Relaxed surfaces of Cu15Si4 (I-43d)

Miller indices refer to the conventional cell with roughly a = 9.7 Å. A slab's termination, or an adsorbate's site, needn't be the most stable one. Unless it was free, the lattice is the bulk crystal's, which may come from another functional.

A (111) slab (90 Cu and 24 Si atoms), relaxed in r2SCAN with the first 45 atoms held:
114
Lattice="13.5942 0 0 6.7971 11.7729 0 0 0 22.1255" pbc="T T F"
Cu 5.947 1.472 9.506
Si 6.797 3.924 9.465
Cu 9.346 4.415 9.506
Cu 5.098 5.886 9.506
Cu 16.151 5.793 9.845
Cu 10.536 6.662 9.845
Cu 14.096 11.091 9.845
Cu 11.724 4.425 10.137
Cu 13.254 6.465 10.124
Cu 17.494 7.941 10.137
Cu 14.963 8.246 10.124
Cu 12.566 8.835 10.124
Cu 11.564 11.18 10.137
Si 14.194 4.271 10.444
Si 10.196 9.118 10.444
Si 16.393 10.157 10.444
Cu 12.753 2.251 10.692
Cu 18.863 9.919 10.692
Cu 9.167 11.376 10.692
Si 0 0 10.852
Cu 11.045 0.491 10.893
Cu 1.699 1.962 10.893
Cu 7.647 9.32 10.893
Cu 4.24 1.869 11.232
Cu 9.856 2.738 11.232
Cu 6.296 7.167 11.232
Cu 8.667 0.501 11.525
Cu 7.137 2.54 11.511
Cu 2.897 4.017 11.525
Cu 5.429 4.322 11.511
Cu 7.826 4.911 11.511
Cu 8.827 7.256 11.525
Si 6.197 0.346 11.832
Si 10.196 5.194 11.832
Si 3.999 6.233 11.832
Cu 15.123 5.995 12.08
Cu 11.224 7.452 12.08
Cu 14.436 10.099 12.08
Si 13.594 7.849 12.239
Cu 12.745 5.396 12.281
Cu 16.143 8.339 12.281
Cu 11.895 9.811 12.281
Cu 14.096 3.242 12.62
Cu 9.354 9.717 12.62
Cu 17.333 10.586 12.62
Cu 9.112 2.109 7.224
Cu 4.067 2.827 7.224
Cu 7.212 6.837 7.224
Cu 6.627 2.513 7.372
Cu 8.104 4.482 7.372
Cu 5.66 4.777 7.372
Cu 5.013 0.494 7.507
Cu 10.66 4.094 7.507
Cu 4.719 7.184 7.507
Si 7.451 0.291 7.608
Si 3.323 5.174 7.608
Si 9.617 6.308 7.608
Cu 12.03 6.032 7.937
Cu 15.949 7.402 7.937
Cu 12.803 10.111 7.937
Cu 14.411 5.425 8.101
Si 13.594 7.849 8.082
Cu 11.086 8.353 8.101
Cu 15.285 9.768 8.101
Cu 13.043 3.258 8.412
Cu 17.846 9.666 8.412
Cu 9.894 10.621 8.412
Cu 9.709 0.068 8.671
Cu 2.001 3.331 8.671
Cu 8.681 8.374 8.671
Cu 12.242 0.396 8.776
Cu 1.019 0.973 8.776
Cu 7.13 10.404 8.776
Si 3.351 1.262 8.957
Si 10.826 2.271 8.957
Si 6.214 8.24 8.957
Cu 8.328 2 9.444
Cu 4.365 3.561 9.444
Cu 7.698 6.212 9.444
Cu 1.361 0.456 12.842
Cu 12.518 0.951 12.842
Cu 6.511 10.366 12.842
Cu 3.967 0.114 12.974
Cu 11.512 3.378 12.974
Cu 4.912 8.281 12.974
Si 10.105 1.353 13.42
Cu 5.324 2.116 13.429
Si 2.916 2.345 13.42
Cu 9.1 3.553 13.429
Cu 5.967 6.104 13.429
Si 7.37 8.075 13.42
Si 6.797 3.924 13.617
Cu 7.675 1.494 13.68
Cu 4.253 4.379 13.68
Cu 8.462 5.9 13.68
Cu 11.137 5.782 14.066
Cu 16.612 6.754 14.066
Cu 13.033 11.01 14.066
Cu 15.465 4.493 14.177
Cu 9.753 7.906 14.177
Cu 15.565 11.146 14.177
Cu 13.892 6.432 14.272
Cu 12.218 8.299 14.272
Cu 14.672 8.815 14.272
Si 13.087 4.227 14.611
Si 16.984 9.221 14.611
Si 10.711 10.098 14.611
Cu 14.52 2.187 14.768
Cu 8.228 9.878 14.768
Cu 18.035 11.481 14.768
Si 0 0 15.005
Cu 2.512 0.268 14.953
Cu 12.106 2.042 14.953
Cu 5.773 9.463 14.953

A (111) slab (90 Cu and 24 Si atoms), relaxed in r2SCAN with the first 66 atoms held:
114
Lattice="13.5942 0 0 6.7971 11.7729 0 0 0 22.1255" pbc="T T F"
Cu 9.112 2.109 5.974
Cu 4.067 2.827 5.974
Cu 7.212 6.837 5.974
Cu 6.627 2.513 6.122
Cu 8.104 4.482 6.122
Cu 5.66 4.777 6.122
Cu 5.013 0.494 6.257
Cu 10.66 4.094 6.257
Cu 4.719 7.184 6.257
Si 7.451 0.291 6.358
Si 3.323 5.174 6.358
Si 9.617 6.308 6.358
Cu 12.03 6.032 6.687
Cu 15.949 7.402 6.687
Cu 12.803 10.111 6.687
Si 13.594 7.849 6.832
Cu 14.411 5.425 6.851
Cu 11.086 8.353 6.851
Cu 15.285 9.768 6.851
Cu 13.043 3.258 7.162
Cu 17.846 9.666 7.162
Cu 9.894 10.621 7.162
Cu 9.709 0.068 7.421
Cu 2.001 3.331 7.421
Cu 8.681 8.374 7.421
Cu 12.242 0.396 7.526
Cu 1.019 0.973 7.526
Cu 7.13 10.404 7.526
Si 3.351 1.262 7.707
Si 10.826 2.271 7.707
Si 6.214 8.24 7.707
Cu 8.328 2 8.194
Cu 4.365 3.561 8.194
Si 6.797 3.924 8.215
Cu 7.698 6.212 8.194
Cu 5.947 1.472 8.256
Cu 9.346 4.415 8.256
Cu 5.098 5.886 8.256
Cu 16.151 5.793 8.595
Cu 10.536 6.662 8.595
Cu 14.096 11.091 8.595
Cu 11.724 4.425 8.887
Cu 13.254 6.465 8.874
Cu 17.494 7.941 8.887
Cu 14.963 8.246 8.874
Cu 12.566 8.835 8.874
Cu 11.564 11.18 8.887
Si 14.194 4.271 9.194
Si 10.196 9.118 9.194
Si 16.393 10.157 9.194
Cu 12.753 2.251 9.442
Cu 18.863 9.919 9.442
Cu 9.167 11.376 9.442
Si 0 0 9.602
Cu 11.045 0.491 9.643
Cu 1.699 1.962 9.643
Cu 7.647 9.32 9.643
Cu 4.24 1.869 9.982
Cu 9.856 2.738 9.982
Cu 6.296 7.167 9.982
Cu 8.667 0.501 10.275
Cu 7.137 2.54 10.261
Cu 2.897 4.017 10.275
Cu 5.429 4.322 10.261
Cu 7.826 4.911 10.261
Cu 8.827 7.256 10.275
Si 6.188 0.347 10.696
Si 10.199 5.185 10.696
Si 4.004 6.24 10.696
Cu 15.155 6.063 10.81
Cu 11.267 7.39 10.81
Cu 14.361 10.093 10.81
Cu 12.789 5.315 10.968
Si 13.594 7.849 11.047
Cu 16.192 8.418 10.968
Cu 11.802 9.813 10.968
Cu 14.047 3.157 11.332
Cu 9.305 9.803 11.332
Cu 17.431 10.586 11.332
Cu 1.352 0.485 11.593
Cu 12.499 0.928 11.593
Cu 6.541 10.36 11.593
Cu 3.964 0.135 11.751
Cu 11.496 3.366 11.751
Cu 4.932 8.273 11.751
Si 10.099 1.344 12.169
Cu 5.309 2.143 12.194
Si 2.912 2.355 12.169
Cu 9.083 3.526 12.194
Cu 5.999 6.103 12.194
Si 7.381 8.074 12.169
Cu 7.659 1.482 12.432
Si 6.797 3.924 12.378
Cu 4.251 4.399 12.432
Cu 8.481 5.892 12.432
Cu 15.441 4.497 12.845
Cu 11.237 5.816 12.832
Cu 16.533 6.824 12.832
Cu 9.768 7.925 12.845
Cu 13.012 10.906 12.832
Cu 15.573 11.124 12.845
Cu 13.858 6.42 13.016
Cu 12.225 8.335 13.016
Cu 14.7 8.792 13.016
Si 13.097 4.21 13.354
Si 16.994 9.238 13.354
Si 10.691 10.098 13.354
Cu 14.532 2.199 13.528
Cu 8.233 9.862 13.528
Cu 18.018 11.485 13.528
Cu 2.49 0.261 13.712
Cu 12.124 2.026 13.712
Cu 5.778 9.486 13.712
Si 0 0 13.76

A (111) slab (90 Cu and 24 Si atoms), relaxed in r2SCAN with the first 64 atoms held:
114
Lattice="13.5942 0 0 6.7971 11.7729 0 0 0 22.1255" pbc="T T F"
Si 0 0 5.871
Cu 2.512 0.268 5.922
Cu 12.106 2.042 5.922
Cu 5.773 9.463 5.922
Cu 14.52 2.187 6.108
Cu 8.228 9.878 6.108
Cu 18.035 11.481 6.108
Si 13.087 4.227 6.265
Si 16.984 9.221 6.265
Si 10.711 10.098 6.265
Cu 13.892 6.432 6.604
Cu 12.218 8.299 6.604
Cu 14.672 8.815 6.604
Cu 15.465 4.493 6.699
Cu 9.753 7.906 6.699
Cu 15.565 11.146 6.699
Cu 11.137 5.782 6.81
Cu 16.612 6.754 6.81
Cu 13.033 11.01 6.81
Cu 7.675 1.494 7.195
Cu 4.253 4.379 7.195
Cu 8.462 5.9 7.195
Si 6.797 3.924 7.259
Cu 5.324 2.116 7.446
Cu 9.1 3.553 7.446
Cu 5.967 6.104 7.446
Si 10.105 1.353 7.455
Si 2.916 2.345 7.455
Si 7.37 8.075 7.455
Cu 3.967 0.114 7.902
Cu 11.512 3.378 7.902
Cu 4.912 8.281 7.902
Cu 1.361 0.456 8.034
Cu 12.518 0.951 8.034
Cu 6.511 10.366 8.034
Cu 14.096 3.242 8.256
Cu 9.354 9.717 8.256
Cu 17.333 10.586 8.256
Cu 12.745 5.396 8.595
Si 13.594 7.849 8.636
Cu 16.143 8.339 8.595
Cu 11.895 9.811 8.595
Cu 15.123 5.995 8.796
Cu 11.224 7.452 8.796
Cu 14.436 10.099 8.796
Si 6.197 0.346 9.044
Si 10.196 5.194 9.044
Si 3.999 6.233 9.044
Cu 8.667 0.501 9.351
Cu 7.137 2.54 9.364
Cu 2.897 4.017 9.351
Cu 5.429 4.322 9.364
Cu 7.826 4.911 9.364
Cu 8.827 7.256 9.351
Cu 4.24 1.869 9.643
Cu 9.856 2.738 9.643
Cu 6.296 7.167 9.643
Si 0 0 10.024
Cu 11.045 0.491 9.982
Cu 1.699 1.962 9.982
Cu 7.647 9.32 9.982
Cu 12.753 2.251 10.183
Cu 18.863 9.919 10.183
Cu 9.167 11.376 10.183
Si 14.2 4.215 10.504
Si 10.145 9.141 10.504
Si 16.439 10.19 10.504
Cu 13.33 6.446 10.725
Cu 14.941 8.322 10.725
Cu 12.511 8.779 10.725
Cu 11.72 4.443 10.793
Cu 17.481 7.928 10.793
Cu 11.583 11.175 10.793
Cu 16.189 5.737 11.028
Cu 10.468 6.657 11.028
Cu 14.126 11.152 11.028
Cu 5.953 1.538 11.309
Cu 9.286 4.387 11.309
Cu 5.152 5.849 11.309
Cu 8.336 1.976 11.431
Cu 4.34 3.565 11.431
Cu 7.715 6.231 11.431
Si 6.797 3.924 11.464
Si 3.358 1.264 11.916
Si 10.821 2.276 11.916
Si 6.213 8.233 11.916
Cu 12.251 0.419 12.112
Cu 1.035 0.954 12.112
Cu 7.105 10.4 12.112
Cu 9.734 0.082 12.264
Cu 2.001 3.302 12.264
Cu 8.656 8.389 12.264
Cu 13.037 3.204 12.488
Cu 17.895 9.688 12.488
Cu 9.851 10.653 12.488
Cu 14.402 5.401 12.773
Si 13.594 7.849 12.77
Cu 11.071 8.373 12.773
Cu 15.31 9.772 12.773
Cu 12.024 6.063 12.901
Cu 15.926 7.381 12.901
Cu 12.833 10.101 12.901
Si 7.474 0.29 13.286
Cu 5.054 0.494 13.321
Cu 10.64 4.13 13.321
Si 3.311 5.156 13.286
Si 9.606 6.327 13.286
Cu 4.698 7.149 13.321
Cu 6.634 2.506 13.509
Cu 8.107 4.492 13.509
Cu 5.65 4.775 13.509
Cu 9.117 2.136 13.657
Cu 4.088 2.809 13.657
Cu 7.186 6.828 13.657

A (111) slab with H added as an adsorbate (90 Cu, 1 H and 24 Si atoms), relaxed in r2SCAN with the first 66 atoms held:
115
Lattice="13.5942 0 0 6.7971 11.7729 0 0 0 22.1255" pbc="T T F"
Cu 9.112 2.109 5.974
Cu 4.067 2.827 5.974
Cu 7.212 6.837 5.974
Cu 6.627 2.513 6.122
Cu 8.104 4.482 6.122
Cu 5.66 4.777 6.122
Cu 5.013 0.494 6.257
Cu 10.66 4.094 6.257
Cu 4.719 7.184 6.257
Si 7.451 0.291 6.358
Si 3.323 5.174 6.358
Si 9.617 6.308 6.358
Cu 12.03 6.032 6.687
Cu 15.949 7.402 6.687
Cu 12.803 10.111 6.687
Si 13.594 7.849 6.832
Cu 14.411 5.425 6.851
Cu 11.086 8.353 6.851
Cu 15.285 9.768 6.851
Cu 13.043 3.258 7.162
Cu 17.846 9.666 7.162
Cu 9.894 10.621 7.162
Cu 9.709 0.068 7.421
Cu 2.001 3.331 7.421
Cu 8.681 8.374 7.421
Cu 12.242 0.396 7.526
Cu 1.019 0.973 7.526
Cu 7.13 10.404 7.526
Si 3.351 1.262 7.707
Si 10.826 2.271 7.707
Si 6.214 8.24 7.707
Cu 8.328 2 8.194
Cu 4.365 3.561 8.194
Si 6.797 3.924 8.215
Cu 7.698 6.212 8.194
Cu 5.947 1.472 8.256
Cu 9.346 4.415 8.256
Cu 5.098 5.886 8.256
Cu 16.151 5.793 8.595
Cu 10.536 6.662 8.595
Cu 14.096 11.091 8.595
Cu 11.724 4.425 8.887
Cu 13.254 6.465 8.874
Cu 17.494 7.941 8.887
Cu 14.963 8.246 8.874
Cu 12.566 8.835 8.874
Cu 11.564 11.18 8.887
Si 14.194 4.271 9.194
Si 10.196 9.118 9.194
Si 16.393 10.157 9.194
Cu 12.753 2.251 9.442
Cu 18.863 9.919 9.442
Cu 9.167 11.376 9.442
Si 0 0 9.602
Cu 11.045 0.491 9.643
Cu 1.699 1.962 9.643
Cu 7.647 9.32 9.643
Cu 4.24 1.869 9.982
Cu 9.856 2.738 9.982
Cu 6.296 7.167 9.982
Cu 8.667 0.501 10.275
Cu 7.137 2.54 10.261
Cu 2.897 4.017 10.275
Cu 5.429 4.322 10.261
Cu 7.826 4.911 10.261
Cu 8.827 7.256 10.275
Si 6.191 0.344 10.643
Si 10.197 5.191 10.701
Si 4.005 6.238 10.695
Cu 15.151 6.056 10.814
Cu 11.269 7.41 10.809
Cu 14.392 10.097 10.827
Cu 12.785 5.322 10.966
Si 13.599 7.857 11.048
Cu 16.195 8.397 10.959
Cu 11.857 9.836 10.992
Cu 14.053 3.165 11.33
Cu 9.33 9.794 11.323
Cu 17.334 10.611 11.349
Cu 1.362 0.471 11.589
Cu 12.515 0.942 11.585
Cu 6.52 10.365 11.589
Cu 3.975 0.139 11.747
Cu 11.501 3.369 11.742
Cu 4.929 8.29 11.739
Si 10.116 1.342 12.136
Cu 5.313 2.159 12.17
Si 2.919 2.356 12.167
Cu 9.084 3.515 12.189
Cu 5.996 6.111 12.198
Si 7.383 8.072 12.163
Si 6.801 3.93 12.379
Cu 4.251 4.407 12.435
Cu 8.483 5.886 12.433
Cu 7.656 1.487 12.504
Cu 11.24 5.822 12.832
Cu 16.548 6.812 12.833
Cu 9.772 7.921 12.847
Cu 15.447 4.495 12.854
Cu 13.005 10.963 12.892
Cu 13.856 6.414 13.016
Cu 12.235 8.338 13.019
Cu 14.724 8.754 13.007
Cu 15.569 11.139 13.021
Si 10.699 10.098 13.347
Si 13.099 4.212 13.352
Si 17.001 9.232 13.36
Cu 14.537 2.198 13.521
Cu 8.24 9.861 13.511
Cu 18.046 11.483 13.51
H 7.408 0.179 13.637
Cu 2.499 0.262 13.708
Cu 12.129 2.029 13.705
Cu 5.789 9.475 13.707
Si 6.812 11.771 13.745

A (111) slab with H added as an adsorbate (90 Cu, 1 H and 24 Si atoms), relaxed in r2SCAN with the first 64 atoms held:
115
Lattice="13.5942 0 0 6.7971 11.7729 0 0 0 22.1255" pbc="T T F"
Si 0 0 5.871
Cu 2.512 0.268 5.922
Cu 12.106 2.042 5.922
Cu 5.773 9.463 5.922
Cu 14.52 2.187 6.108
Cu 8.228 9.878 6.108
Cu 18.035 11.481 6.108
Si 13.087 4.227 6.265
Si 16.984 9.221 6.265
Si 10.711 10.098 6.265
Cu 13.892 6.432 6.604
Cu 12.218 8.299 6.604
Cu 14.672 8.815 6.604
Cu 15.465 4.493 6.699
Cu 9.753 7.906 6.699
Cu 15.565 11.146 6.699
Cu 11.137 5.782 6.81
Cu 16.612 6.754 6.81
Cu 13.033 11.01 6.81
Cu 7.675 1.494 7.195
Cu 4.253 4.379 7.195
Cu 8.462 5.9 7.195
Si 6.797 3.924 7.259
Cu 5.324 2.116 7.446
Cu 9.1 3.553 7.446
Cu 5.967 6.104 7.446
Si 10.105 1.353 7.455
Si 2.916 2.345 7.455
Si 7.37 8.075 7.455
Cu 3.967 0.114 7.902
Cu 11.512 3.378 7.902
Cu 4.912 8.281 7.902
Cu 1.361 0.456 8.034
Cu 12.518 0.951 8.034
Cu 6.511 10.366 8.034
Cu 14.096 3.242 8.256
Cu 9.354 9.717 8.256
Cu 17.333 10.586 8.256
Cu 12.745 5.396 8.595
Si 13.594 7.849 8.636
Cu 16.143 8.339 8.595
Cu 11.895 9.811 8.595
Cu 15.123 5.995 8.796
Cu 11.224 7.452 8.796
Cu 14.436 10.099 8.796
Si 6.197 0.346 9.044
Si 10.196 5.194 9.044
Si 3.999 6.233 9.044
Cu 8.667 0.501 9.351
Cu 7.137 2.54 9.364
Cu 2.897 4.017 9.351
Cu 5.429 4.322 9.364
Cu 7.826 4.911 9.364
Cu 8.827 7.256 9.351
Cu 4.24 1.869 9.643
Cu 9.856 2.738 9.643
Cu 6.296 7.167 9.643
Si 0 0 10.024
Cu 11.045 0.491 9.982
Cu 1.699 1.962 9.982
Cu 7.647 9.32 9.982
Cu 12.753 2.251 10.183
Cu 18.863 9.919 10.183
Cu 9.167 11.376 10.183
Si 14.2 4.221 10.499
Si 10.15 9.138 10.499
Si 16.433 10.187 10.499
Cu 13.329 6.447 10.725
Cu 14.941 8.32 10.725
Cu 12.513 8.779 10.725
Cu 11.706 4.443 10.765
Cu 17.487 7.916 10.765
Cu 11.589 11.187 10.765
Cu 16.192 5.738 11.026
Cu 10.468 6.654 11.026
Cu 14.123 11.154 11.026
Cu 5.959 1.539 11.31
Cu 9.282 4.391 11.31
Cu 5.151 5.843 11.31
Cu 8.34 1.979 11.431
Cu 4.341 3.561 11.431
Cu 7.71 6.233 11.431
Si 6.797 3.924 11.457
Si 3.367 1.264 11.91
Si 10.816 2.284 11.91
Si 6.208 8.224 11.91
Cu 12.239 0.429 12.159
Cu 1.049 0.959 12.159
Cu 7.103 10.385 12.159
Cu 9.729 0.074 12.259
Cu 1.996 3.311 12.259
Cu 8.666 8.389 12.259
Cu 13.015 3.297 12.487
Cu 17.826 9.623 12.487
Cu 9.942 10.626 12.487
Cu 14.425 5.427 12.786
Si 13.594 7.849 12.771
Cu 11.081 8.34 12.786
Cu 15.276 9.779 12.786
Cu 12.038 6.036 12.898
Cu 15.942 7.407 12.898
Cu 12.803 10.103 12.898
H 0 0 13.135
Si 7.463 0.287 13.277
Cu 5.052 0.503 13.331
Cu 10.632 4.123 13.331
Si 3.314 5.166 13.277
Si 9.614 6.32 13.277
Cu 4.707 7.146 13.331
Cu 6.633 2.507 13.51
Cu 8.107 4.491 13.51
Cu 5.652 4.775 13.51
Cu 9.116 2.125 13.663
Cu 4.08 2.815 13.663
Cu 7.196 6.832 13.663

A (111) slab with H added as an adsorbate (90 Cu, 1 H and 24 Si atoms), relaxed in r2SCAN with the first 64 atoms held:
115
Lattice="13.5942 0 0 6.7971 11.7729 0 0 0 22.1255" pbc="T T F"
Si 0 0 5.871
Cu 2.512 0.268 5.922
Cu 12.106 2.042 5.922
Cu 5.773 9.463 5.922
Cu 14.52 2.187 6.108
Cu 8.228 9.878 6.108
Cu 18.035 11.481 6.108
Si 13.087 4.227 6.265
Si 16.984 9.221 6.265
Si 10.711 10.098 6.265
Cu 13.892 6.432 6.604
Cu 12.218 8.299 6.604
Cu 14.672 8.815 6.604
Cu 15.465 4.493 6.699
Cu 9.753 7.906 6.699
Cu 15.565 11.146 6.699
Cu 11.137 5.782 6.81
Cu 16.612 6.754 6.81
Cu 13.033 11.01 6.81
Cu 7.675 1.494 7.195
Cu 4.253 4.379 7.195
Cu 8.462 5.9 7.195
Si 6.797 3.924 7.259
Cu 5.324 2.116 7.446
Cu 9.1 3.553 7.446
Cu 5.967 6.104 7.446
Si 10.105 1.353 7.455
Si 2.916 2.345 7.455
Si 7.37 8.075 7.455
Cu 3.967 0.114 7.902
Cu 11.512 3.378 7.902
Cu 4.912 8.281 7.902
Cu 1.361 0.456 8.034
Cu 12.518 0.951 8.034
Cu 6.511 10.366 8.034
Cu 14.096 3.242 8.256
Cu 9.354 9.717 8.256
Cu 17.333 10.586 8.256
Cu 12.745 5.396 8.595
Si 13.594 7.849 8.636
Cu 16.143 8.339 8.595
Cu 11.895 9.811 8.595
Cu 15.123 5.995 8.796
Cu 11.224 7.452 8.796
Cu 14.436 10.099 8.796
Si 6.197 0.346 9.044
Si 10.196 5.194 9.044
Si 3.999 6.233 9.044
Cu 8.667 0.501 9.351
Cu 7.137 2.54 9.364
Cu 2.897 4.017 9.351
Cu 5.429 4.322 9.364
Cu 7.826 4.911 9.364
Cu 8.827 7.256 9.351
Cu 4.24 1.869 9.643
Cu 9.856 2.738 9.643
Cu 6.296 7.167 9.643
Si 0 0 10.024
Cu 11.045 0.491 9.982
Cu 1.699 1.962 9.982
Cu 7.647 9.32 9.982
Cu 12.753 2.251 10.183
Cu 18.863 9.919 10.183
Cu 9.167 11.376 10.183
Si 14.196 4.214 10.512
Si 10.151 9.128 10.507
Si 16.431 10.18 10.502
Cu 11.717 4.411 10.708
Cu 13.307 6.436 10.744
Cu 14.938 8.302 10.718
Cu 12.522 8.79 10.715
Cu 17.48 7.924 10.799
Cu 11.581 11.179 10.785
Cu 16.186 5.736 11.031
Cu 10.51 6.63 11.032
Cu 14.118 11.155 11.024
Cu 5.949 1.539 11.308
Cu 9.318 4.378 11.345
Cu 5.152 5.846 11.305
Cu 8.327 1.966 11.422
Cu 4.349 3.562 11.432
Cu 7.723 6.226 11.423
Si 6.806 3.925 11.461
Si 3.355 1.259 11.92
Si 10.794 2.27 11.892
Si 6.215 8.233 11.919
Cu 12.245 0.434 12.115
Cu 1.023 0.969 12.108
Cu 7.098 10.406 12.106
Cu 2.008 3.301 12.25
Cu 9.725 0.073 12.256
Cu 8.653 8.39 12.256
Cu 13.008 3.231 12.52
Cu 17.89 9.688 12.488
Cu 9.879 10.635 12.486
Cu 14.424 5.401 12.802
Si 13.587 7.852 12.759
Cu 11.079 8.336 12.768
Cu 15.295 9.768 12.766
Cu 15.923 7.383 12.906
Cu 12.819 10.102 12.897
Cu 12.051 6.057 13.016
Si 7.468 0.287 13.279
Cu 5.052 0.496 13.324
Si 3.323 5.156 13.282
Si 9.605 6.317 13.259
Cu 4.698 7.148 13.318
Cu 10.699 4.107 13.38
Cu 6.634 2.505 13.506
Cu 8.132 4.482 13.517
Cu 5.663 4.771 13.503
Cu 9.115 2.137 13.648
H 12.406 4.482 13.648
Cu 7.192 6.82 13.648
Cu 4.084 2.81 13.661

A (111) slab with CH3 added as an adsorbate (1 C, 90 Cu, 3 H and 24 Si atoms), relaxed in r2SCAN with the first 64 atoms held:
118
Lattice="13.5942 0 0 6.7971 11.7729 0 0 0 22.1255" pbc="T T F"
Si 0 0 5.871
Cu 2.512 0.268 5.922
Cu 12.106 2.042 5.922
Cu 5.773 9.463 5.922
Cu 14.52 2.187 6.108
Cu 8.228 9.878 6.108
Cu 18.035 11.481 6.108
Si 13.087 4.227 6.265
Si 16.984 9.221 6.265
Si 10.711 10.098 6.265
Cu 13.892 6.432 6.604
Cu 12.218 8.299 6.604
Cu 14.672 8.815 6.604
Cu 15.465 4.493 6.699
Cu 9.753 7.906 6.699
Cu 15.565 11.146 6.699
Cu 11.137 5.782 6.81
Cu 16.612 6.754 6.81
Cu 13.033 11.01 6.81
Cu 7.675 1.494 7.195
Cu 4.253 4.379 7.195
Cu 8.462 5.9 7.195
Si 6.797 3.924 7.259
Cu 5.324 2.116 7.446
Cu 9.1 3.553 7.446
Cu 5.967 6.104 7.446
Si 10.105 1.353 7.455
Si 2.916 2.345 7.455
Si 7.37 8.075 7.455
Cu 3.967 0.114 7.902
Cu 11.512 3.378 7.902
Cu 4.912 8.281 7.902
Cu 1.361 0.456 8.034
Cu 12.518 0.951 8.034
Cu 6.511 10.366 8.034
Cu 14.096 3.242 8.256
Cu 9.354 9.717 8.256
Cu 17.333 10.586 8.256
Cu 12.745 5.396 8.595
Si 13.594 7.849 8.636
Cu 16.143 8.339 8.595
Cu 11.895 9.811 8.595
Cu 15.123 5.995 8.796
Cu 11.224 7.452 8.796
Cu 14.436 10.099 8.796
Si 6.197 0.346 9.044
Si 10.196 5.194 9.044
Si 3.999 6.233 9.044
Cu 8.667 0.501 9.351
Cu 7.137 2.54 9.364
Cu 2.897 4.017 9.351
Cu 5.429 4.322 9.364
Cu 7.826 4.911 9.364
Cu 8.827 7.256 9.351
Cu 4.24 1.869 9.643
Cu 9.856 2.738 9.643
Cu 6.296 7.167 9.643
Si 0 0 10.024
Cu 11.045 0.491 9.982
Cu 1.699 1.962 9.982
Cu 7.647 9.32 9.982
Cu 12.753 2.251 10.183
Cu 18.863 9.919 10.183
Cu 9.167 11.376 10.183
Si 14.202 4.222 10.503
Si 10.143 9.144 10.504
Si 16.438 10.193 10.503
Cu 13.33 6.46 10.727
Cu 14.938 8.334 10.722
Cu 12.512 8.796 10.723
Cu 11.721 4.449 10.81
Cu 17.48 7.931 10.79
Cu 11.573 11.187 10.786
Cu 16.178 5.753 11.015
Cu 10.463 6.654 11.026
Cu 14.13 11.134 11.002
Cu 9.276 4.388 11.302
Cu 5.126 5.838 11.29
Cu 5.945 1.493 11.362
Cu 8.332 1.969 11.418
Cu 7.703 6.237 11.438
Cu 4.366 3.527 11.495
Si 6.79 3.918 11.459
Si 3.376 1.266 11.891
Si 10.811 2.28 11.924
Si 6.209 8.242 11.91
Cu 12.255 0.431 12.109
Cu 1.048 0.957 12.112
Cu 7.113 10.409 12.108
Cu 2.019 3.3 12.246
Cu 9.728 0.085 12.266
Cu 8.655 8.403 12.269
Cu 13.048 3.194 12.487
Cu 17.862 9.681 12.489
Cu 9.878 10.669 12.495
Cu 14.406 5.401 12.762
Si 13.575 7.912 12.769
Cu 11.068 8.387 12.77
Cu 15.256 9.793 12.784
Cu 12.039 6.095 12.9
Cu 15.905 7.4 12.895
Cu 12.753 10.201 12.889
Si 7.449 0.318 13.228
Si 3.313 5.169 13.247
Cu 10.648 4.154 13.306
Si 9.62 6.347 13.283
Cu 4.689 7.165 13.307
Cu 4.983 0.612 13.534
Cu 6.64 2.555 13.516
Cu 8.115 4.529 13.503
Cu 5.657 4.814 13.487
Cu 9.105 2.16 13.648
Cu 7.189 6.863 13.669
Cu 4.026 2.843 13.801
C 4.484 1.65 15.38
H 4.465 0.556 15.53
H 3.527 1.998 15.794
H 5.298 2.043 15.985
